Relaxed structures: amorphous Si71P23Al6 oxide

A learned potential made each cell by melting and quenching, and DFT then relaxed it at 0 K.

A cell of the glass, with its volume free (Al2O69P8Si23), relaxed in r2SCAN+rVV10:
102
Lattice="11.3922 0 0 0 11.3922 0 0 0 11.3922" pbc="T T T"
Si 11.173 8.528 0.026
O 5.51 5.308 0.172
O 1.409 8.479 0.233
Si 4.588 4.202 0.842
Si 2.87 8.687 0.788
O 11.177 10.147 0.86
O 10.034 7.933 1.015
O 7.826 6.343 1.086
O 5.706 9.765 1.231
O 5.417 3.07 1.601
O 10.119 5.366 1.647
Si 9.239 6.737 1.735
O 3.226 7.319 1.689
O 3.143 10.023 1.666
O 1.291 5.816 1.798
O 4.689 0.776 1.888
O 3.593 4.899 1.893
O 7.19 1.296 2.034
O 0.144 0.908 2.063
Si 4.612 10.533 2.14
P 10.948 10.846 2.176
P 5.843 1.75 2.347
P 2.698 6.057 2.359
O 0.349 3.517 2.586
Si 0.005 5.075 2.559
O 9.483 10.92 2.562
O 5.834 7.265 3.147
Si 11.241 2.104 3.209
O 9.132 7.169 3.294
O 0.379 10.17 3.333
O 9.728 2.05 3.636
O 4.88 10.353 3.712
O 5.587 2.05 3.867
O 2.686 5.934 3.856
Al 9.043 0.487 4.047
O 11.266 5.845 3.975
O 2.726 8.567 3.979
O 3.05 3.161 4.39
O 5.169 5.122 4.362
P 5.681 6.566 4.413
O 0.787 1.795 4.482
Si 10.216 6.998 4.494
O 2.954 0.479 4.766
O 7.629 0.772 4.945
Al 3.552 4.715 4.877
Si 11.244 9.959 4.925
Si 2.275 1.934 5.041
O 10.951 8.354 4.95
Si 4.179 10.88 5.069
O 10.076 10.994 5.15
Si 6.262 1.433 5.267
O 6.921 6.442 5.325
P 3.292 8.27 5.284
O 4.592 7.349 5.395
O 8.039 9.072 5.493
O 9.511 6.334 5.782
O 5.251 0.323 5.911
O 3.784 9.583 6.009
O 0.963 10.269 6.111
O 2.248 7.625 6.252
O 6.231 2.546 6.462
Si 8.07 6.286 6.451
O 2.204 2.25 6.647
O 3.47 5.079 6.565
P 8.104 8.999 6.943
O 7.973 4.967 7.37
O 7.85 7.544 7.487
O 9.49 9.335 7.597
O 7.054 9.86 7.706
Si 1.161 10.508 7.702
Si 4.094 5.682 7.884
Si 2.057 7.62 7.884
Si 2.764 1.708 8.035
Si 5.915 2.179 8.018
O 5.674 5.791 8.033
O 2.319 0.17 8.147
O 4.335 1.911 8.255
O 0.977 6.49 8.352
O 3.489 7.095 8.411
O 1.625 9.082 8.356
O 11.202 11.027 8.443
O 6.699 0.901 8.57
Si 6.93 4.92 8.599
O 6.406 3.428 8.917
Si 9.975 10.112 8.965
Si 7.108 10.828 9.026
O 3.691 4.582 9.054
O 10.687 4.797 9.161
O 2.11 2.655 9.279
O 8.652 10.857 9.529
P 0.259 5.79 9.582
P 2.671 3.921 9.944
O 7.497 5.593 9.947
O 10.545 9.089 10.037
O 6.056 10.233 10.083
O 1.578 4.92 10.32
O 11.359 6.815 10.628
O 6.363 7.763 10.899
O 3.961 8.738 10.976
Si 5.543 9.12 11.138
O 3.486 3.504 11.19
Si 6.814 6.261 11.248

A cell of the glass, with its volume free (Al2O69P8Si23), relaxed in r2SCAN+rVV10:
102
Lattice="11.3693 0 0 0 11.3693 0 0 0 11.3693" pbc="T T T"
Si 4.092 4.147 0.134
O 4.074 8.34 0.123
O 4.271 5.72 0.203
O 9.767 4.478 0.391
Si 6.937 2.847 0.486
O 6.723 1.246 0.643
O 5.534 3.591 0.599
P 10.491 9.774 0.711
O 2.4 10.271 0.775
Si 1.377 0.117 0.941
O 1.984 6.802 0.862
Si 3.617 7.004 0.865
O 11.289 8.432 0.871
O 2.969 3.466 1.087
O 11.35 10.842 1.513
P 8.849 4.683 1.645
O 9.249 9.582 1.628
O 7.977 3.396 1.667
O 8.205 5.969 1.801
Si 0.883 7.504 1.771
O 1.952 1.157 2.016
Si 2.604 2.569 2.37
O 11.227 6.37 2.413
O 4.181 7.091 2.353
O 9.88 4.393 2.887
O 1.57 8.257 2.978
O 8.219 0.052 3.153
O 1.444 3.346 3.232
Si 8.878 9.93 3.174
O 3.904 2.391 3.298
O 6.486 2.389 3.4
O 7.773 8.745 3.539
O 5.672 11.312 3.484
O 5.028 4.793 3.647
O 2.658 5.458 3.578
P 10.609 5.604 3.574
Si 6.964 0.875 3.803
Si 4.306 6.32 3.768
O 3.507 9.805 3.802
Si 5.152 3.215 3.911
O 5.979 6.941 4.055
O 10.214 9.813 4.073
P 1.834 4.417 4.318
Si 2.491 8.608 4.265
O 9.67 6.387 4.418
O 0.336 5.064 4.511
Si 4.846 10.358 4.469
P 6.826 8.056 4.587
O 3.472 7.404 4.785
O 5.876 9.184 5.002
O 1.341 9.239 5.229
O 7.39 0.962 5.361
Si 11.124 9.573 5.448
O 5.164 2.981 5.529
O 2.299 3.893 5.587
O 7.681 7.63 5.756
O 4.595 11.08 5.871
Al 9.336 7.113 6.023
O 10.411 8.403 6.242
O 11.083 10.955 6.284
O 7.418 3.371 6.502
Si 7.939 1.823 6.612
P 5.884 3.784 6.667
O 5.682 5.221 6.682
O 9.541 1.675 6.758
O 9.733 5.937 7.241
Si 4.97 10.34 7.281
Si 10.274 0.357 7.433
O 1.72 7.394 7.401
O 4.15 8.984 7.44
O 6.567 10.071 7.546
O 7.281 1.197 7.944
O 5.424 2.998 7.917
O 2.088 4.894 8.071
O 9.107 10.777 8.077
O 3.032 2.237 8.236
O 4.588 0.202 8.256
Si 7.544 11.022 8.425
O 11.337 0.865 8.528
P 1.627 6.315 8.476
Al 2.906 8.416 8.469
Si 4.559 1.769 8.571
P 9.943 5.937 8.753
Si 2.401 3.534 8.956
O 0.176 6.134 9.012
O 9.772 4.403 9.111
O 2.579 6.907 9.515
O 0.988 3.101 9.582
O 9.194 6.848 9.594
O 2.824 9.691 9.638
Si 0.211 1.7 9.871
O 3.55 3.905 10.012
O 7.071 11.027 9.97
O 5.174 1.702 10.079
Si 9.356 3.571 10.433
O 10.151 2.176 10.487
O 7.769 3.261 10.511
O 10.229 10.146 10.704
Si 5.93 0.441 10.813
O 1.102 0.884 10.926
Si 3.523 9.792 11.071
O 4.786 10.796 11.279

A cell of the glass, with its volume free (AlO67P7Si24), relaxed in r2SCAN+rVV10:
99
Lattice="11.0415 0 0 0 11.0415 0 0 0 11.0415" pbc="T T T"
Si 8.041 6.28 0.16
Si 10.27 1.208 0.301
O 0.215 2.443 0.667
P 5.548 10.519 0.716
O 6.634 2.896 0.919
P 6.003 4.26 0.918
O 9.382 6.456 1.038
O 1.696 10.489 1.029
O 0.677 5.049 1.081
O 7.096 5.315 1.139
O 4.286 0.154 1.28
O 9.95 0.266 1.551
O 3.879 7.021 1.848
O 6.476 9.943 1.822
O 4.882 4.312 1.959
Si 10.456 5.625 1.967
O 1.428 7.868 2.075
Si 2.907 10.693 2.089
O 9.761 4.254 2.518
P 2.822 7.784 2.544
O 9.679 8.877 2.758
O 3.372 9.33 2.756
Si 9.853 10.478 2.906
O 2.413 0.785 3.13
O 10.594 6.472 3.333
Si 6.903 10.45 3.349
O 5.917 0.655 3.504
O 0.207 2.324 3.481
O 8.416 10.939 3.517
Si 4.849 4.051 3.607
Si 10.036 3.333 3.811
O 0.117 10.815 3.802
Si 9.76 7.721 3.899
Si 1.071 1.07 4.023
O 4.333 2.573 4.022
O 6.421 4.17 3.966
O 8.593 2.629 4.125
O 2.863 7.425 4.128
O 5.577 6.944 4.234
O 3.868 5.035 4.376
O 8.251 7.276 4.383
O 6.604 9.317 4.422
Si 5.242 1.434 4.73
Si 4.075 6.592 4.784
Si 6.793 7.775 4.894
Si 7.353 3.292 4.954
O 10.432 4.108 5.196
O 10.492 8.344 5.2
O 4.428 0.357 5.602
O 1.473 1.399 5.558
O 6.417 2.131 5.6
O 7.962 4.254 6.089
O 10.068 10.841 6.161
O 4.061 6.826 6.396
Si 9.498 3.972 6.522
O 6.51 7.739 6.499
Si 10.205 9.237 6.483
O 4.409 9.312 6.923
O 9.517 2.415 7.021
P 4.301 10.847 7.084
Si 1.731 1.258 7.155
Si 5.048 7.812 7.208
O 8.768 8.904 7.186
O 2.774 0.03 7.296
Si 9.904 0.896 7.371
O 9.916 5.082 7.589
O 0.264 8.909 7.643
O 2.222 2.67 7.797
O 0.373 0.952 7.947
O 5.215 0.429 8.026
O 5.787 4.955 8.077
O 8.816 0.225 8.38
O 2.559 5.099 8.392
Si 8.509 9.677 8.599
P 2.717 3.728 8.832
O 5.18 7.648 8.823
O 4.2 3.17 9.026
P 5.577 3.942 9.087
Si 10.024 5.485 9.136
O 7.032 9.448 9.134
Si 11.02 8.426 9.178
O 6.632 2.865 9.283
O 10.914 6.824 9.312
O 9.576 9.033 9.651
O 2.596 0.145 9.85
O 8.525 5.655 9.787
O 10.708 4.228 9.863
Si 6.099 8.394 9.91
O 1.161 9.063 10.104
O 2.109 3.45 10.266
O 0.098 0.213 10.372
P 1.478 10.546 10.523
Al 7.235 1.9 10.607
O 5.375 4.62 10.583
O 8.925 1.729 10.683
O 6.328 0.454 10.942
O 7.046 7.501 10.869
O 5.137 9.307 10.903
Si 0.693 3.827 11.034

A cell of the glass, with its volume free (Al3O68P7Si23), relaxed in r2SCAN+rVV10:
101
Lattice="11.3666 0 0 0 11.3666 0 0 0 11.3666" pbc="T T T"
Si 8.407 0.416 0.001
Si 5.052 6.135 0.331
Si 4.921 9.119 0.644
O 10.926 2.687 0.815
O 4.476 7.607 0.789
O 10.296 8.965 0.852
P 2.112 10.262 0.913
O 3.601 10.039 1.122
O 1.753 0.348 1.236
Si 2.821 1.673 1.332
Si 9.499 2.098 1.331
O 9.216 0.444 1.485
O 6.161 9.49 1.577
O 5.579 5.445 1.719
O 2.223 3.074 1.937
O 1.361 9.35 1.876
O 5.852 2.546 2.222
Si 11.186 8.833 2.154
O 0.08 7.255 2.449
O 3.808 1.08 2.471
O 9.198 2.848 2.716
O 0.922 4.963 2.755
O 5.996 0.198 3.124
P 5.207 1.533 3.059
Si 6.478 10.04 3.06
P 1.487 3.536 3.22
Si 5.488 5.852 3.259
O 8.076 10.047 3.276
P 11.332 6.041 3.411
O 10.648 9.74 3.352
O 3.897 6.23 3.634
O 0.542 2.569 3.736
O 9.98 5.614 3.714
O 6.582 6.848 3.808
Si 9.409 10.604 3.964
O 5.761 9.112 4.128
O 9.602 0.789 4.211
Si 9.124 2.357 4.279
O 2.588 3.938 4.262
O 5.314 4.499 4.359
O 4.926 1.892 4.527
Si 3.719 5.014 4.694
O 0.81 6.51 4.669
O 7.626 2.515 4.752
Si 6.435 7.986 5.132
Al 6.087 3.022 5.228
O 8.184 7.815 5.334
O 10.022 3.101 5.424
O 9.366 10.049 5.535
O 5.555 6.936 6.029
O 2.638 8.858 5.985
O 10.524 7.982 6.144
P 9.158 8.665 6.134
Si 0.16 6.698 6.158
O 3.562 5.336 6.254
O 6.447 9.194 6.39
O 10.746 5.402 6.58
Si 10.498 3.812 6.756
O 5.987 3.336 6.889
Si 4.605 6.29 7.126
O 0.599 3.209 7.247
O 1.319 7.051 7.214
P 2.431 8.194 7.257
O 8.723 8.899 7.588
Si 7.06 9.166 7.84
O 3.648 7.416 7.868
O 9.454 3.726 7.962
O 5.411 5.478 8.228
Si 5.852 3.892 8.385
O 1.915 9.099 8.425
O 2.382 2.074 8.536
P 1.379 3.195 8.596
O 6.62 7.892 8.71
O 6.887 10.517 8.671
O 1.969 4.568 8.898
O 8.441 6.033 9.046
O 7.241 3.78 9.243
Si 8.703 4.431 9.214
O 4.747 3.218 9.262
O 4.697 0.421 9.397
Al 3.812 1.868 9.6
O 0.326 2.834 9.683
O 10.973 8.802 9.727
Si 7.467 7.071 9.819
Si 1.216 8.649 9.84
Si 5.894 10.905 9.899
O 1.747 7.249 10.311
Al 2.184 5.549 10.431
O 9.698 4.341 10.496
O 5.253 9.526 10.506
O 9.255 10.682 10.504
O 8.459 8.148 10.556
Si 9.716 9.138 10.709
O 6.422 6.39 10.839
O 1.698 9.914 10.85
Si 11.135 3.744 10.962
O 3.817 5.411 11.009
O 6.844 0.143 11.089
O 3.256 1.934 11.234
O 8.607 2.047 11.279
O 0.857 4.838 11.312

A cell of the glass, with its volume free (Al2O69P8Si23), relaxed in r2SCAN+rVV10:
102
Lattice="11.2008 0 0 0 11.2008 0 0 0 11.2008" pbc="T T T"
O 0.48 10.479 0.007
Al 6.883 1.766 0.103
P 1.464 2.313 0.143
O 7.137 3.406 0.069
Al 3.52 8.808 0.14
O 2.26 3.671 0.25
O 5.138 1.443 0.406
O 5.123 8.203 0.506
O 3.756 10.583 0.497
O 2.012 8.505 0.841
O 0.577 5.267 0.872
O 10.644 8.113 1.026
O 6.9 10.093 0.959
Si 0.614 9.21 1.146
P 1.995 4.886 1.304
O 3.085 5.835 1.33
O 6.932 5.523 1.414
Si 10.596 6.446 1.381
O 9.42 10.479 1.374
O 7.671 1.116 1.516
O 1.238 1.791 1.6
P 8.06 10.848 1.719
O 9.436 5.668 2.347
O 1.928 4.008 2.641
O 0.781 10.033 2.562
Si 7.91 5.317 2.697
O 0.422 6.77 2.693
Si 1.833 2.435 2.984
O 7.75 10.536 3.248
O 3.265 1.764 3.314
O 5.148 11.012 3.294
O 7.703 3.84 3.458
O 7.408 6.35 3.837
Si 6.364 10.176 3.996
Si 4.534 1.111 4.067
O 6.138 8.59 4.138
Si 0.731 9.69 4.122
O 0.809 2.204 4.208
Si 0.791 6.886 4.194
O 5.691 2.233 4.264
O 1.781 5.663 4.545
O 1.54 8.324 4.505
O 10.399 9.429 4.596
Si 6.99 3.11 4.715
Si 7.057 7.474 4.898
O 1.271 10.959 5.013
O 10.649 6.819 5.127
O 4.393 5.475 5.204
Si 0.6 1.152 5.418
O 4.038 0.478 5.515
O 8.357 8.187 5.531
O 6.448 10.724 5.542
O 7.983 2.112 5.583
Si 2.871 5.322 5.614
Si 9.951 8.221 5.575
O 10.264 0.971 5.82
O 6.553 4.168 5.852
O 2.773 3.675 5.999
O 6.332 6.811 6.186
Si 5.609 5.382 6.307
Si 5.157 10.969 6.48
Si 8.923 1.342 6.599
O 1.245 1.901 6.763
O 2.458 6.148 6.926
O 10.567 8.504 7.043
P 2.209 2.967 7.234
O 5.532 1.072 7.44
O 4.772 9.703 7.375
O 8.316 0.046 7.525
O 4.983 5.032 7.763
O 3.336 2.218 7.967
O 9.314 2 8.132
O 1.554 4.012 8.14
Si 1.843 5.705 8.345
Si 10.661 7.768 8.466
P 4.754 1.75 8.566
O 0.49 6.504 8.59
O 5.176 7.324 8.707
Si 4.829 8.908 8.827
O 1.024 11.151 8.769
P 8.775 0.717 8.898
O 9.183 7.316 8.854
Si 4.656 5.859 9.158
O 5.449 2.801 9.262
O 3.022 5.826 9.406
O 4.328 0.51 9.453
O 11.183 8.927 9.472
O 3.433 8.981 9.592
O 9.822 11.034 9.589
O 6.087 9.544 9.682
P 0.17 10.446 9.707
O 7.668 0.98 9.862
O 7.571 5.602 9.938
Si 8.608 6.779 10.279
O 0.323 2.266 10.461
O 5.199 5.233 10.531
O 2.687 1.444 10.845
P 4.007 0.66 11.017
O 7.78 7.968 11.008
Si 6.688 4.905 11.117
O 9.784 6.164 11.139
Si 6.466 8.873 11.15

A cell of the glass, with its volume free (Al2O69P8Si23), relaxed in r2SCAN+rVV10:
102
Lattice="11.951 0 0 0 11.951 0 0 0 11.951" pbc="T T T"
O 0.141 5.017 0.168
O 9.472 8.181 0.253
O 4.645 2.876 0.393
O 5.746 5.683 0.456
P 8.095 7.652 0.792
O 3.994 8.101 0.858
Si 10.941 8.324 0.972
O 2.066 9.814 1.123
O 7.097 2.505 1.22
O 8.447 6.165 1.172
Si 11.719 5.4 1.674
O 11.375 6.979 1.761
O 7.448 8.448 1.813
Si 3.422 9.235 1.846
O 10.915 9.436 2.138
O 9.121 0.364 2.237
O 10.342 4.703 2.218
O 4.255 10.59 2.306
Si 8.885 5.355 2.514
O 1.077 5.029 2.565
Si 6.908 2.974 2.749
O 7.755 4.318 2.944
O 3.52 1.104 3.246
O 5.366 3.101 3.197
O 3.154 8.44 3.231
P 8.976 1.132 3.456
O 10.016 2.322 3.605
Si 3.84 11.489 3.592
O 7.577 1.816 3.69
O 8.95 6.431 3.732
Si 11.262 9.339 3.703
Si 4.062 2.497 3.918
O 2.91 3.63 4.001
Si 1.506 4.425 3.99
O 0.765 8.749 4.037
O 11.249 10.805 4.311
Si 2.291 9.101 4.424
O 2.622 10.719 4.359
O 0.312 3.484 4.476
O 10.146 8.425 4.47
O 5.093 11.638 4.697
O 9.142 0.342 4.815
O 11.079 6.126 4.834
Si 10.984 2.631 4.904
P 9.705 7.015 4.943
O 1.525 5.735 5.041
O 11.557 1.192 5.37
O 4.568 2.016 5.432
Si 10.632 11.82 5.353
O 2.632 8.48 5.848
P 5.085 0.635 5.939
P 0.284 6.108 5.901
O 10.085 3.351 6.023
O 9.098 6.936 6.248
O 6.542 0.764 6.399
O 0.258 7.526 6.481
O 10.457 11.212 6.813
O 4.159 0.125 6.987
O 0.146 5.073 6.964
O 4.418 7.088 7.015
P 3.369 8.067 7.208
O 8.123 2.544 7.589
Si 9.681 3.031 7.586
Si 7.33 1.167 7.841
O 3.711 9.419 7.814
O 10.511 1.683 7.983
Si 10.087 0.135 8.145
O 2.171 7.496 8.096
Si 0.568 7.853 8.136
O 5.964 3.894 8.197
O 8.459 0.067 8.274
Al 3.41 11.059 8.258
O 1.739 11.533 8.329
O 0.331 9.374 8.514
O 10.081 4.221 8.561
Al 11.528 5.165 8.683
O 6.129 1.125 8.873
O 11.56 6.889 8.935
Si 0.575 10.845 9.179
O 11.036 11.495 9.294
P 5.873 4.22 9.597
O 0.916 4.703 9.663
O 4.374 11.259 9.687
Si 5.07 0.683 10.021
O 6.539 5.63 9.955
O 3.866 1.809 10.112
O 4.407 4.343 10.168
O 6.612 3.265 10.631
O 4.837 7.245 10.601
O 1.077 10.787 10.733
O 2.499 8.612 10.763
Si 3.703 3.117 11.045
Si 1.44 4.904 11.14
P 6.044 6.456 11.208
O 5.948 0.82 11.403
Si 3.422 7.455 11.419
O 7.254 7.478 11.385
O 2.253 3.543 11.528
O 2.487 6.138 11.487
Si 1.427 9.503 11.606
O 0.057 8.653 11.786
Si 6.123 2.344 11.924
